Relaxed crystal structures

TbNi2Si3 (I4/mmm), relaxed in r2SCAN:
{"group": "I4/mmm", "cell": {"a": 3.885, "c": 23.891}, "sites": [["Tb", "4e", 0, 0, 0.1499], ["Ni", "4d", 0, 0.5, 0.25], ["Ni", "4e", 0, 0, 0.4025], ["Si", "4e", 0, 0, 0.3046], ["Si", "8g", 0, 0.5, 0.0494]]}

Ni2GaSi3 (R-3m), relaxed in r2SCAN:
{"group": "R-3m", "cell": {"a": 3.816, "c": 37.943}, "sites": [["Ga", "6c", 0, 0, 0.3133], ["Ni", "6c", 0, 0, 0.3794], ["Ni", "6c", 0, 0, 0.1264], ["Si", "6c", 0, 0, 0.4383], ["Si", "6c", 0, 0, 0.0636], ["Si", "6c", 0, 0, 0.1874]]}

Zr2Si3As (Cmcm), relaxed in r2SCAN:
{"group": "Cmcm", "cell": {"a": 3.656, "b": 31.486, "c": 3.643}, "sites": [["Zr", "4c", 0, 0.4498, 0.25], ["Zr", "4c", 0, 0.1884, 0.25], ["As", "4c", 0, 0.2814, 0.25], ["Si", "4c", 0, 0.0245, 0.25], ["Si", "4c", 0, 0.8808, 0.25], ["Si", "4c", 0, 0.6195, 0.25]]}

Nb2Si3As (Cmcm), relaxed in r2SCAN:
{"group": "Cmcm", "cell": {"a": 3.519, "b": 30.033, "c": 3.545}, "sites": [["Nb", "4c", 0, 0.448, 0.25], ["Nb", "4c", 0, 0.1853, 0.25], ["As", "4c", 0, 0.2796, 0.25], ["Si", "4c", 0, 0.0267, 0.25], ["Si", "4c", 0, 0.881, 0.25], ["Si", "4c", 0, 0.6187, 0.25]]}

Zr2SnSi3 (Cmcm), relaxed in r2SCAN:
{"group": "Cmcm", "cell": {"a": 3.694, "b": 33.059, "c": 3.664}, "sites": [["Zr", "4c", 0, 0.4533, 0.25], ["Zr", "4c", 0, 0.1753, 0.25], ["Sn", "4c", 0, 0.2748, 0.25], ["Si", "4c", 0, 0.0235, 0.25], ["Si", "4c", 0, 0.8874, 0.25], ["Si", "4c", 0, 0.613, 0.25]]}

Zr2Si3Sb (Cmcm), relaxed in r2SCAN:
{"group": "Cmcm", "cell": {"a": 3.722, "b": 32.238, "c": 3.701}, "sites": [["Zr", "4c", 0, 0.4521, 0.25], ["Zr", "4c", 0, 0.1801, 0.25], ["Sb", "4c", 0, 0.2791, 0.25], ["Si", "4c", 0, 0.024, 0.25], ["Si", "4c", 0, 0.8849, 0.25], ["Si", "4c", 0, 0.6154, 0.25]]}

Zr2GeSi3 (Pmma), relaxed in r2SCAN:
{"group": "Pmma", "cell": {"a": 3.691, "b": 3.712, "c": 15.013}, "sites": [["Si", "2e", 0.25, 0, 0.0513], ["Zr", "2f", 0.25, 0.5, 0.8957], ["Si", "2e", 0.25, 0, 0.7533], ["Si", "2f", 0.25, 0.5, 0.247], ["Zr", "2e", 0.25, 0, 0.3887], ["Ge", "2f", 0.25, 0.5, 0.5581]]}

Ti2GaSi3 (Pmma), relaxed in r2SCAN:
{"group": "Pmma", "cell": {"a": 3.623, "b": 3.551, "c": 13.619}, "sites": [["Si", "2e", 0.25, 0, 0.0581], ["Ti", "2f", 0.25, 0.5, 0.8996], ["Si", "2e", 0.25, 0, 0.7501], ["Si", "2f", 0.25, 0.5, 0.248], ["Ti", "2e", 0.25, 0, 0.3908], ["Ga", "2f", 0.25, 0.5, 0.5607]]}
